Computed properties of CuGa3Bi2Se2 (P-4m2)

This crystal was built from CuGa3As2Se2 (P-4m2; itself a constructed crystal) by replacing As by Bi.

Method
We optimised the atoms and lattice with plane-wave r2SCAN in our DFT code, keeping the symmetry. For comparison we relaxed it with the hybrid HSE06 (our DFT code), PBEsol (our DFT code) and the machine-learned potential PET-OMat-S.

Computing times, on virtual CPUs of a shared AMD EPYC server
Method | k-points | One run
r2SCAN (our DFT code) | 9×9×3 | 88 s on 1 CPU
r2SCAN (VASP) | 9×9×3 | not given
PBEsol (our DFT code) | 9×9×3 | 51 s on 1 CPU
r2SCAN+D4 (VASP) | 9×9×3 | not given
HSE06 (our DFT code) | 9×9×3 | 79 s on 8 CPUs
PET-OMat-S | n/a | under 1 s on 1 CPU
One run is the wall time to compute the 8-atom cell from scratch, at fixed geometry with those k-points, plus any analysis of its bands, orbitals and charges, which differs between methods.

HSE06 tends to make a metal's bands too wide and its moments too large, so a GGA is often nearer to measurement. The density of states is a broadened average over interpolated bands, and can be 20% or more from the value at the Fermi level itself.

Properties
Formation energy (eV/atom): r2SCAN gives −0.221, HSE06 gives −0.260, PBEsol gives −0.130, PET-OMat-S gives −0.151
Volume per atom (Å³): r2SCAN gives 26.76, HSE06 gives 26.93, PBEsol gives 26.38, PET-OMat-S gives 28.00
Bulk modulus (GPa): HSE06 gives 51, PBEsol gives 52, PET-OMat-S gives 43
Density of states at E_F (states/eV per atom): r2SCAN gives 0.11, HSE06 gives 0.03, PBEsol gives 0.19
Shear modulus (GPa): HSE06 gives 26, PBEsol gives 20, PET-OMat-S gives 21
Debye temperature from elasticity (K): HSE06 gives 222, PBEsol gives 194, PET-OMat-S gives 198
Highest phonon at Γ (cm⁻¹): r2SCAN gives 224, HSE06 gives 233, PBEsol gives 214, PET-OMat-S gives 202

It has no band gap in r2SCAN. It has none in HSE06 either.

Stability
At 0 K, r2SCAN finds no imaginary vibration at the zone centre.

Structure
{"space_group": "P-4m2 (No. 115)", "abc_angstrom": [4.273, 4.273, 11.726], "angles": [90, 90, 90], "sites": [["Cu", "1a", 0, 0, 0], ["Ga", "1d", 0, 0, 0.5], ["Ga", "2f", 0.5, 0.5, 0.2195], ["Bi", "2g", 0, 0.5, 0.3596], ["Se", "2g", 0.5, 0, 0.1024]]}